Relaxed structures: amorphous SiO2/HfO2 with an oxide layer of 75% Zr and 25% Li

Each slab has the added oxide between SiO2 below and HfO2 above. Learned potentials melted, quenched and relaxed it. DFT then relaxed only its middle, for up to 12 steps.

A slab (Hf24Li2O109Si24Zr6), relaxed in r2SCAN:
165
Lattice="10.5 0 0 0 10.5 0 0 0 29" pbc="T T F"
O 6.755 5.609 5.391
O 3.919 6.022 5.382
O 9.316 6.219 5.399
O 10.026 8.776 5.398
O 8.464 3.611 5.566
O 1.366 6.71 5.564
O 8.96 0.891 5.78
Si 8.218 5.173 5.965
Si 10.4 7.28 5.966
O 2.693 2.35 6.078
O 5.055 3.831 6.133
Si 5.292 5.45 6.065
O 0.951 0.298 6.246
Si 9.948 10.167 6.248
Si 2.692 6.386 6.416
Si 8.991 2.382 6.485
O 4.995 1.237 6.773
Si 1.38 1.749 6.844
Si 4.161 2.634 6.75
O 0.071 2.704 6.757
O 3.12 7.67 7.31
O 5.401 6.365 7.432
O 5.299 9.043 7.384
O 2.547 5.173 7.509
O 8.339 5.241 7.584
O 10.437 7.407 7.597
O 9.418 9.768 7.746
O 8.08 2.36 7.839
Si 5.199 0.071 7.899
Si 4.609 7.704 7.967
O 3.86 3.095 8.272
O 1.715 1.569 8.407
O 6.625 0.3 8.607
Si 9.597 8.398 8.596
Si 3.162 4.442 8.837
O 3.906 0.121 8.877
O 8.208 7.57 8.866
Si 8.342 5.941 9.025
Si 7.411 1.62 9.1
Si 2.539 0.736 9.508
O 4.345 5.184 9.626
O 4.84 7.645 9.575
O 9.501 5.189 9.87
O 6.919 5.738 9.883
O 1.821 9.872 9.873
O 6.48 2.668 9.981
O 2.114 4.166 10.011
O 10.285 8.385 10.011
Si 5.42 6.207 10.211
O 8.38 1.343 10.405
O 2.569 1.709 10.815
Si 0.958 9.016 10.926
Si 7.453 2.4 11.308
Si 1.927 3.139 11.26
Si 9.704 4.452 11.316
Li 3.637 7.882 11.294
O 0.316 3.266 11.417
O 1.867 7.93 11.636
O 8.306 3.722 11.746
O 5.056 6.54 11.773
O 0.157 10.06 11.869
O 10.011 5.611 12.395
O 6.681 1.888 12.606
O 2.657 3.541 12.669
Li 0.972 6.881 12.866
O 7.197 6.723 13.234
Si 5.685 6.186 13.269
O 5.689 4.575 13.389
Si 10.334 9.94 13.433
O 8.743 10.18 13.756
O 0.183 8.397 13.897
Zr 8.837 5.958 14.039
O 0.819 0.436 14.229
Zr 6.429 2.975 14.264
Si 2.892 3.461 14.281
O 4.788 6.807 14.469
O 4.261 2.696 14.774
O 8.029 4.355 14.901
O 0.232 5.952 15.002
O 8.197 1.827 15.103
O 1.605 2.864 15.089
O 2.832 4.91 15.056
Si 8.333 0.192 15.268
O 8.675 7.368 15.533
Hf 0.263 8.043 15.88
O 7.02 10.134 16.029
Hf 0.878 0.988 16.133
O 9.656 10.216 16.142
Zr 3.885 6.406 16.226
O 6.27 2.836 16.338
Hf 0.972 4.558 16.262
O 10.294 2.755 16.661
O 1.931 6.871 16.689
O 2.834 1.212 16.761
Hf 8.314 3.255 16.758
O 1.462 9.339 16.855
Zr 4.441 2.57 17.011
O 9.624 5.076 17.261
Hf 8.152 6.691 17.301
O 4.799 7.742 17.334
O 4.262 4.707 17.459
O 7.022 5.045 17.456
O 8.115 1.449 17.81
O 9.996 7.749 17.805
O 5.002 0.913 17.996
Zr 6.809 10.373 18.056
O 1.558 4.631 18.226
O 7.387 8.283 18.234
O 0.784 0.97 18.342
Hf 2.771 0.766 18.701
Zr 1.595 7.99 18.673
O 3.221 2.693 18.937
O 8.564 3.442 19.06
O 3.087 9.308 19.167
Hf 9.572 1.43 19.273
Hf 10.271 4.774 19.25
O 3.093 6.648 19.288
Hf 4.747 8.033 19.299
Hf 3.614 4.63 19.379
Hf 6.99 4.709 19.423
O 8.484 6.218 19.419
O 8.402 10.238 19.541
Hf 9.095 8.364 19.562
O 5.552 3.419 19.725
O 0.394 9.37 19.796
O 5.75 9.67 19.822
O 5.645 6.238 19.869
O 0.484 6.57 19.906
O 0.334 2.944 19.966
O 4.345 1.139 21.502
O 9.595 1.144 21.5
O 4.349 4.64 21.502
O 9.598 4.645 21.501
O 4.351 8.145 21.505
O 9.602 8.137 21.503
O 1.62 1.139 21.695
O 6.869 1.14 21.699
O 1.623 4.64 21.698
O 6.873 4.641 21.696
O 1.628 8.139 21.696
O 6.876 8.138 21.698
Hf 0.506 2.89 21.983
Hf 5.755 2.891 21.986
Hf 0.508 6.391 21.986
Hf 5.759 6.389 21.986
Hf 0.508 9.888 21.982
Hf 5.756 9.888 21.987
Hf 3.091 1.138 23.084
Hf 8.34 1.14 23.084
Hf 3.091 4.637 23.086
Hf 8.343 4.64 23.085
Hf 3.094 8.138 23.087
Hf 8.345 8.139 23.086
O 1.942 2.887 23.512
O 4.382 2.889 23.454
O 7.192 2.892 23.513
O 9.633 2.892 23.452
O 1.944 6.39 23.516
O 4.386 6.387 23.455
O 7.196 6.389 23.515
O 9.636 6.389 23.458
O 1.944 9.888 23.512
O 4.386 9.89 23.46
O 7.194 9.888 23.513
O 9.635 9.892 23.45

A slab (Hf24Li2O109Si24Zr6), relaxed in r2SCAN:
165
Lattice="10.5 0 0 0 10.5 0 0 0 29" pbc="T T F"
O 10.09 9.16 5.323
O 9.346 1.275 5.407
O 10.116 6.56 5.392
O 9.196 4.045 5.538
O 2.081 8.043 5.632
Si 0.441 7.893 5.904
O 7.469 5.895 6.073
Si 9.2 10.285 6.099
Si 9.087 5.543 6.184
O 4.703 9.292 6.223
O 7.614 9.796 6.195
Si 9.341 2.633 6.327
O 5.853 1.203 6.389
O 4.55 5.86 6.379
Si 3.198 8.731 6.704
Si 6.062 10.117 6.734
O 5.995 3.833 6.85
Si 6.083 5.442 6.846
O 0.166 2.857 7.23
Si 6.465 2.39 7.332
O 8.076 2.392 7.307
O 2.293 9.936 7.299
O 0.282 7.858 7.546
O 10.027 10.475 7.504
O 1.754 5.787 7.647
Si 3.392 6.002 7.58
O 9.614 5.577 7.76
O 3.493 7.612 7.857
Si 1.002 10.329 8.198
O 6.267 6.156 8.289
Si 0.398 6.431 8.356
O 6.15 9.936 8.351
O 3.85 4.76 8.55
O 1.461 1.271 8.779
O 6.029 2.026 8.85
Si 0.568 2.601 8.772
Si 6.5 0.569 9.45
O 1.549 3.712 9.401
O 9.738 2.62 9.649
O 0.888 9.409 9.563
O 8.091 0.538 9.742
Si 2.993 4.257 9.835
O 0.322 6.412 9.926
Si 6.425 6.438 9.907
O 7.813 7.206 10.343
Si 8.744 1.767 10.579
O 3.858 3.15 10.633
O 6.426 4.981 10.625
O 3.19 9.831 10.605
O 5.233 7.247 10.718
O 5.713 0.204 10.789
O 2.699 5.529 10.798
O 7.432 2.631 10.927
Si 1.677 9.32 10.982
Si 1.313 6.258 11.197
O 1.655 7.782 11.599
Si 4.381 10.31 11.569
Si 6.948 3.921 11.691
Si 8.192 7.771 11.85
O 9.485 1.46 11.931
O 8.922 9.185 11.884
Si 4.142 2.813 12.182
O 0.546 5.199 12.213
O 1.176 10.265 12.169
Si 5.275 7.629 12.341
O 3.988 1.181 12.404
O 5.636 3.406 12.602
O 8.192 4.453 12.584
O 4.653 9.116 12.601
O 9.206 6.819 12.693
O 6.84 7.739 12.719
Li 1.92 1.366 12.796
Si 9.542 5.286 13.011
O 2.986 3.337 13.149
Zr 9.791 10.443 13.153
O 4.619 6.611 13.392
O 0.57 1.93 14.038
Zr 1.421 3.997 14.348
O 8.266 0.312 14.441
O 10.024 4.759 14.435
Li 5.663 3.573 14.488
O 0.256 9.776 14.947
O 2.369 5.565 15.058
Zr 4.06 6.444 15.335
O 3.137 8.294 15.479
O 5.663 2.029 15.658
O 5.349 4.799 15.771
Zr 0.407 1.347 15.918
Hf 7.376 0.93 16.022
O 1.802 3.054 16.035
O 2.278 0.386 16.072
O 5.819 9.923 16.21
Hf 4.228 0.617 16.274
O 8.973 2.211 16.322
Zr 1.486 8.909 16.262
O 4.621 7.083 17.312
O 0.288 7.561 17.381
Hf 5.6 3.781 17.466
O 0.202 10.175 17.612
O 7.901 10.229 17.626
O 7.496 4.751 17.664
O 4.139 2.006 17.806
O 3.743 4.644 17.808
O 7.48 7.641 17.777
O 3.896 9.828 17.843
O 0.442 2.202 17.857
O 0.374 4.702 17.879
Hf 5.667 8.628 17.952
O 6.909 2.19 18.054
Hf 2.096 3.485 18.105
Zr 9.132 3.466 18.069
Hf 9.236 8.634 18.112
Hf 3.955 6.144 19.228
Hf 0.575 6.214 19.218
O 2.279 7.206 19.173
Hf 0.445 0.797 19.326
Hf 7.561 0.786 19.332
Hf 7.421 6.079 19.253
Hf 3.688 0.624 19.368
O 2.196 2.009 19.517
O 9.161 2.003 19.517
O 5.691 4.709 19.547
O 9.279 7.234 19.538
O 5.637 7.361 19.595
O 5.727 10.231 19.631
O 2.127 4.743 19.783
O 9.013 4.711 19.765
O 9.197 9.941 19.777
O 2.075 10.023 19.801
O 0.402 0.644 21.409
O 3.913 0.638 21.414
O 7.413 0.643 21.411
O 0.397 5.891 21.407
O 3.913 5.888 21.408
O 7.401 5.894 21.41
O 0.402 3.368 21.6
O 3.905 3.362 21.598
O 7.403 3.367 21.602
O 0.408 8.618 21.596
O 3.91 8.615 21.601
O 7.409 8.616 21.607
Hf 2.154 4.481 21.888
Hf 5.654 4.485 21.892
Hf 9.152 4.486 21.89
Hf 2.159 9.734 21.893
Hf 5.661 9.734 21.896
Hf 9.158 9.738 21.893
Hf 0.403 1.901 22.992
Hf 3.906 1.9 22.993
Hf 7.405 1.9 22.993
Hf 3.907 7.148 22.99
Hf 7.407 7.148 22.994
Hf 0.405 7.151 22.987
O 2.155 0.609 23.36
O 5.662 0.61 23.364
O 9.158 0.61 23.367
O 2.154 3.05 23.418
O 5.651 3.051 23.422
O 9.153 3.052 23.42
O 2.155 5.858 23.352
O 5.656 5.859 23.366
O 9.152 5.86 23.362
O 2.155 8.298 23.418
O 5.655 8.3 23.423
O 9.161 8.301 23.42

A slab (Hf24Li2O109Si24Zr6), relaxed in r2SCAN:
165
Lattice="10.5 0 0 0 10.5 0 0 0 28" pbc="T T F"
O 8.869 8.301 5.119
O 10.175 5.834 5.241
O 0.759 0.532 5.377
O 0.396 3.266 5.422
O 6.502 7.397 5.367
O 6.655 10.052 5.37
O 6.299 2.237 5.506
O 8.28 4 5.521
O 0.887 8.255 5.681
Si 10.03 7.358 5.807
Si 7.415 8.677 5.764
Si 9.808 4.388 5.915
O 5.803 4.938 5.919
Si 6.811 3.659 6.112
Si 0.844 1.93 6.227
Si 6.358 0.833 6.351
Si 0.954 9.727 6.363
Si 6.037 6.415 6.562
O 2.39 1.992 6.79
O 2.43 9.941 7.031
O 4.859 0.7 7.067
O 7.738 0.859 7.249
O 4.779 7.23 7.204
O 10.222 1.77 7.427
O 9.678 7.114 7.371
O 7.6 8.695 7.406
O 10.159 9.803 7.385
Si 3.263 0.778 7.501
O 9.866 4.404 7.53
O 6.827 3.411 7.709
O 7.197 6.24 7.721
Si 9.21 0.554 7.896
Si 8.287 7.394 8.139
O 2.878 5.903 8.271
O 4.265 3.652 8.528
Si 3.914 7.117 8.547
O 1.515 3.762 8.928
Si 5.855 3.26 9.015
Si 10.473 4.293 9.001
O 3.071 8.417 9.016
O 2.985 0.946 9.08
Si 2.951 4.481 9.086
O 9.122 0.341 9.477
O 5.736 1.789 9.687
O 9.432 3.324 9.735
O 8.543 7.494 9.701
O 10.445 5.64 9.895
O 4.786 6.715 9.887
O 0.597 8.08 9.96
O 6.79 4.004 10.169
Si 2.098 8.443 10.304
Si 9.927 7.062 10.455
Si 2.957 0.723 10.674
O 3.144 4.876 10.668
Si 8.221 3.461 10.782
Si 8.461 0.401 10.939
O 6.956 10.283 10.915
O 4.381 0.094 11.085
Si 5.777 0.892 11.069
O 2.048 9.878 11.072
Si 3.932 6.209 11.192
O 8.192 1.945 11.338
O 2.778 7.431 11.448
O 2.571 2.053 11.477
O 8.61 4.397 12.04
O 9.664 7.203 12.011
O 9.343 10.15 12.046
O 5.846 1.685 12.461
O 4.687 5.849 12.533
O 4.768 8.662 13.04
O 0.319 3.265 13.164
Zr 2.228 2.654 13.39
Si 9.336 3.878 13.43
Zr 9.445 8.697 13.365
Zr 2.812 8.876 13.443
O 2.07 0.525 13.547
O 7.502 7.969 13.626
O 0.877 8.114 13.693
O 4.169 3.373 13.902
Hf 6.231 2.726 14.098
O 8.26 2.874 14.109
Si 5.962 8.389 14.057
O 9.482 5.258 14.351
O 2.94 7.013 14.388
Zr 4.274 5.426 14.471
O 2.208 4.711 14.764
O 6.357 4.645 14.887
Hf 0.963 6.445 14.988
O 5.715 7.035 14.979
O 6.064 9.649 15.042
O 9.837 10.072 15.033
Zr 7.767 6.324 15.18
Hf 1.16 0.336 15.326
O 9.483 7.514 15.448
O 2.632 9.425 15.387
O 1.667 2.258 15.524
O 5.92 2.188 15.937
Hf 2.333 3.834 16.744
O 4.165 4.892 16.743
O 1.45 7.32 16.688
O 0.651 4.917 16.888
O 7.94 5.25 16.904
O 7.781 10.387 16.921
Hf 9.399 9.164 16.973
Hf 5.984 9.307 16.977
O 7.449 7.801 17.135
O 4.249 10.382 17.05
Zr 6.472 3.661 17.154
O 0.835 9.979 17.175
Li 9.483 4.086 17.353
O 4.595 7.824 17.477
Hf 2.72 8.932 17.453
O 8.225 2.749 17.635
O 2.821 2.369 17.967
O 9.72 7.611 18.355
Hf 7.726 1.066 18.549
Hf 4.141 6.152 18.484
Hf 0.834 6.304 18.465
Hf 4.201 1.159 18.56
O 5.868 2.378 18.616
Hf 8.038 6.406 18.559
Li 0.821 0.51 18.804
O 2.489 4.937 18.837
O 6.076 5.341 18.836
O 2.519 7.463 18.894
O 6.08 10.242 18.931
O 9.379 10.38 18.902
O 9.557 5.129 19.023
O 2.667 10.243 19.034
O 0.779 0.974 20.626
O 4.283 0.969 20.625
O 7.787 0.973 20.629
O 0.783 6.225 20.638
O 4.285 6.22 20.634
O 7.79 6.222 20.634
O 0.786 3.697 20.834
O 4.282 3.693 20.823
O 7.788 3.696 20.828
O 0.787 8.944 20.826
O 4.288 8.943 20.82
O 7.791 8.945 20.823
Hf 2.536 4.811 21.121
Hf 6.035 4.811 21.115
Hf 9.537 4.814 21.122
Hf 2.537 10.06 21.105
Hf 6.039 10.06 21.109
Hf 9.538 10.064 21.112
Hf 0.784 2.222 22.216
Hf 4.283 2.222 22.211
Hf 7.785 2.225 22.215
Hf 0.788 7.478 22.221
Hf 4.289 7.476 22.215
Hf 7.79 7.476 22.216
O 2.533 0.929 22.576
O 6.035 0.929 22.582
O 9.535 0.931 22.586
O 2.537 3.371 22.648
O 6.032 3.371 22.638
O 9.534 3.373 22.648
O 2.537 6.183 22.592
O 6.04 6.18 22.586
O 9.537 6.184 22.596
O 2.54 8.625 22.639
O 6.039 8.623 22.637
O 9.539 8.627 22.643

A slab (Hf24Li2O109Si24Zr6), relaxed in r2SCAN:
165
Lattice="10.5 0 0 0 10.5 0 0 0 29" pbc="T T F"
O 4.819 0.511 5.361
O 2.461 5.691 5.524
O 5.513 8.206 5.513
O 1.726 8.403 5.628
O 7.354 10.024 5.629
O 10.147 10.12 5.601
O 2.208 0.648 5.689
O 3.628 3.132 5.715
O 5.112 5.533 5.701
O 7.657 6.452 5.666
O 10.402 6.494 5.895
Si 3.611 1.467 6.037
Si 5.764 9.775 5.956
Si 3.704 4.766 6.127
Si 6.106 6.777 6.105
Si 1.202 9.896 6.107
Si 1.471 6.856 6.162
Si 8.765 9.824 6.445
Si 8.962 6.721 6.637
O 8.879 8.307 7.041
O 8.666 0.412 7.635
O 3.866 1.414 7.638
O 5.441 9.821 7.563
O 3.632 4.993 7.748
O 6.324 6.992 7.71
O 1.096 9.805 7.712
O 8.414 3.063 7.783
O 1.766 6.825 7.771
O 8.94 5.704 7.916
Si 7.987 1.631 8.432
Si 5.03 0.634 8.455
O 6.371 1.542 8.505
Si 3.048 6.274 8.593
Si 8.961 4.293 8.713
O 4.09 7.516 8.791
O 0.891 1.373 9.084
O 0.04 3.918 9.073
Si 5.607 7.13 9.143
Si 1.123 10.291 9.229
O 8.938 1.786 9.825
Si 10.484 2.446 9.873
O 5.478 5.692 9.872
O 4.988 0.174 9.992
O 8.029 4.461 10.031
O 2.465 5.764 9.995
O 2.534 10.042 9.99
O 6.168 8.266 10.157
O 0.108 9.485 10.241
Si 5.597 9.535 11
O 0.668 2.629 11.321
Si 5.006 5.275 11.388
O 4.178 3.902 11.505
Si 2.407 6.262 11.539
Si 3.017 10.314 11.521
Si 7.889 4.605 11.628
O 1.418 7.55 11.595
Si 0.523 8.878 11.704
O 3.998 6.467 11.945
O 4.238 9.304 11.887
O 6.812 10.047 11.926
O 3.205 1.312 11.968
O 6.46 5.199 12.12
O 9.123 5.571 12.099
Zr 2.412 3.17 12.202
O 8.051 3.151 12.364
O 1.816 5.071 12.421
O 1.626 9.919 12.446
O 9.766 8.965 12.693
Zr 8.19 10.095 13.319
O 9.481 1.233 13.534
Si 9.69 5.467 13.617
Si 8.873 2.745 13.707
O 10.019 3.882 13.901
O 1.921 2.518 14.149
O 0.344 6.456 14.113
Hf 1.285 0.668 14.283
O 8.412 5.874 14.569
O 8.011 8.715 14.745
O 4.648 2.38 14.893
O 6.996 0.378 15.001
O 7.905 2.874 15.021
Li 9.431 7.627 15.038
O 2.9 0.111 15.177
O 2.869 4.893 15.614
O 5.526 8.601 15.619
Zr 1.454 6.395 15.826
Si 6.926 9.393 15.786
O 0.336 0.794 15.945
Zr 3.101 3.018 15.887
Li 4.466 6.294 15.922
O 2.958 7.685 15.882
Hf 6.137 2.049 16.072
O 5.943 4.482 16.069
Zr 7.987 4.743 16.123
O 0.161 7.849 16.426
Hf 3.868 9.384 16.44
O 10.058 4.817 16.619
O 5.426 0.396 17.063
O 7.502 9.36 17.305
O 4.437 2.911 17.566
O 1.867 2.735 17.703
O 7.237 3.01 17.657
O 7.35 5.884 17.692
O 2.134 9.857 17.753
Hf 0.59 0.889 17.915
O 1.524 6.048 17.955
O 4.368 6.199 17.989
Zr 5.591 4.623 18.135
Hf 0.32 4.238 18.346
Hf 0.491 8.244 18.303
O 9.853 2.347 18.534
O 4.525 8.969 18.502
O 10.069 9.927 18.608
Hf 6.358 9.868 18.828
O 9.724 7.212 19.276
Hf 3.254 2.609 19.398
Hf 2.971 6.03 19.396
Hf 8.106 2.789 19.452
O 9.28 4.58 19.497
Hf 8.041 6.379 19.506
O 4.351 0.947 19.622
Hf 3.102 9.899 19.552
O 4.192 4.361 19.713
O 1.743 1.035 19.816
O 7.104 1.008 19.81
O 2.034 7.982 19.816
O 1.702 4.394 19.901
O 6.831 4.469 19.909
O 6.854 8.05 19.868
O 2.897 2.723 21.566
O 8.15 2.724 21.584
O 2.893 6.222 21.566
O 8.145 6.227 21.584
O 2.898 9.736 21.567
O 8.153 9.733 21.584
O 0.367 2.724 21.771
O 5.624 2.726 21.776
O 0.365 6.223 21.767
O 5.619 6.227 21.77
O 0.37 9.725 21.772
O 5.625 9.728 21.776
Hf 1.481 4.473 22.05
Hf 1.479 7.974 22.049
Hf 1.485 0.976 22.053
Hf 6.739 0.977 22.07
Hf 6.735 4.476 22.066
Hf 6.734 7.977 22.067
Hf 4.144 2.725 23.157
Hf 9.402 2.721 23.167
Hf 4.143 6.225 23.154
Hf 9.399 6.222 23.166
Hf 4.147 9.729 23.155
Hf 9.404 9.724 23.167
O 2.853 0.98 23.528
O 8.108 0.976 23.546
O 2.85 4.477 23.523
O 8.104 4.475 23.54
O 2.85 7.978 23.518
O 8.104 7.976 23.54
O 0.051 0.973 23.587
O 5.294 0.976 23.589
O 0.047 4.472 23.585
O 5.29 4.478 23.584
O 0.047 7.97 23.582
O 5.289 7.976 23.586

A slab (Hf24Li2O109Si24Zr6), relaxed in r2SCAN:
165
Lattice="10.5 0 0 0 10.5 0 0 0 29" pbc="T T F"
O 3.032 5.545 5.327
O 3.666 2.724 5.404
O 1.016 7.548 5.362
O 8.821 7.913 5.628
O 10.329 9.98 5.552
O 4.324 0.111 5.788
O 6.169 8.656 5.752
O 1.853 0.997 5.935
O 9.912 2.078 6.048
O 6.963 6.157 5.992
Si 2.386 6.914 6.009
O 3.54 8.05 5.99
Si 10.304 8.427 6.03
Si 3.625 4.202 6.093
Si 3.38 1.358 6.255
Si 7.364 7.682 6.296
Si 4.714 9.126 6.333
Si 0.332 0.782 6.371
O 7.902 3.769 6.48
O 5.187 4.408 6.461
O 10.488 4.592 6.772
Si 6.7 4.818 6.838
Si 9.413 3.357 6.916
O 2.556 3.998 7.317
O 1.871 6.428 7.493
Si 1.29 4.928 7.729
O 10.494 8.426 7.661
O 3.558 1.579 7.862
O 7.48 7.823 7.895
O 4.841 9.188 7.935
O 0.295 0.471 7.974
O 6.757 5.049 8.449
O 9.469 2.91 8.476
Si 10.331 9.633 8.75
O 4.723 3.605 9.076
O 8.761 9.803 9.084
O 0.775 4.664 9.239
Si 4.071 2.117 9.278
Si 7.751 8.557 9.303
Si 4.961 9.643 9.484
Si 5.634 4.814 9.596
O 4.856 0.751 9.793
Si 10.148 3.615 9.793
O 4.699 6.133 9.766
O 6.422 9.151 9.981
O 0.629 9.382 10.124
O 2.904 2.472 10.305
O 8.461 7.512 10.303
O 3.881 8.698 10.255
O 8.954 4.328 10.585
Si 4.012 7.166 10.827
O 0.398 2.678 10.889
O 6.335 4.316 10.962
O 2.481 6.672 11.166
Si 1.85 2.236 11.48
Si 0.786 9.938 11.629
O 1.803 0.642 11.719
Si 7.778 4.397 11.69
O 10.364 6.812 11.917
Si 8.779 7.177 11.853
O 4.952 7.193 12.121
O 7.874 5.902 12.286
Si 1.399 7.091 12.291
O 9.85 10.28 12.299
O 1.539 8.762 12.493
O 2.375 2.854 12.875
O 7.961 3.361 12.886
O 8.174 8.231 12.901
Zr 6.255 7.742 13.516
O 5.784 9.682 13.521
Si 9.441 0.288 13.79
O 1.829 6.736 13.787
O 7.879 0.766 14.077
O 10.234 1.713 14.07
O 5.229 1.646 14.215
Si 6.252 0.402 14.433
Zr 3.454 2.464 14.508
Hf 2.567 8.473 14.544
O 6.325 5.902 14.6
Zr 8.724 3.096 14.708
O 2.416 0.051 14.771
O 4.338 7.682 14.796
O 10.078 9.896 14.993
O 3.931 4.264 15.054
O 9.194 4.936 15.149
O 7.04 8.059 15.559
Hf 4.704 5.912 15.815
Zr 0.869 0.744 15.886
O 6.32 0.05 16.015
Zr 7.892 6.177 16.037
O 7.245 2.91 16.069
O 2.389 2.285 16.327
O 2.081 7.978 16.349
Li 7.822 1.075 16.635
O 9.91 2.175 16.561
O 6.299 5.446 16.996
Hf 6.527 8.937 17.249
O 4.711 7.387 17.543
O 1.284 10.194 17.63
O 4.205 4.786 17.714
O 8.063 7.438 17.719
Hf 6.421 3.576 17.816
O 8.419 4.844 17.848
O 8.152 10.062 17.823
O 4.59 9.883 17.877
O 1.084 4.303 17.994
Zr 3.025 8.561 17.976
Hf 2.918 3.304 18.088
Hf 9.737 3.342 18.19
O 4.907 2.288 18.293
Li 9.541 8.597 18.293
O 7.825 2.352 18.643
O 2.743 7.011 19.248
O 2.654 1.75 19.339
Hf 4.754 6.043 19.346
O 10.083 7.006 19.292
Hf 4.527 0.633 19.405
O 10.163 1.779 19.381
Hf 8.159 6.186 19.398
Hf 1.107 0.421 19.495
Hf 8.297 0.586 19.483
Hf 1.096 5.748 19.503
O 6.317 4.582 19.722
O 6.37 7.16 19.665
O 2.9 4.5 19.923
O 2.886 9.749 19.869
O 9.894 9.788 19.933
O 6.385 10.348 19.87
O 9.87 4.526 19.972
O 1.131 0.49 21.562
O 4.639 0.492 21.557
O 8.142 0.486 21.566
O 1.128 5.738 21.562
O 4.637 5.737 21.558
O 8.133 5.737 21.562
O 4.64 8.467 21.742
O 1.132 3.213 21.751
O 4.635 3.216 21.751
O 8.132 3.209 21.751
O 1.136 8.465 21.753
O 8.142 8.462 21.753
Hf 2.882 4.333 22.044
Hf 6.386 4.334 22.045
Hf 9.881 4.332 22.044
Hf 2.889 9.585 22.04
Hf 6.393 9.585 22.04
Hf 9.889 9.585 22.051
Hf 1.134 1.749 23.143
Hf 8.134 1.748 23.146
Hf 4.636 1.75 23.14
Hf 1.133 6.999 23.142
Hf 4.636 7.002 23.135
Hf 8.135 6.997 23.144
O 2.89 0.461 23.508
O 6.386 0.461 23.509
O 9.889 0.46 23.523
O 2.884 5.713 23.508
O 6.386 5.712 23.514
O 9.883 5.708 23.514
O 2.883 2.902 23.571
O 6.384 2.902 23.575
O 9.883 2.901 23.571
O 2.889 8.152 23.565
O 6.384 8.153 23.566
O 9.886 8.15 23.578
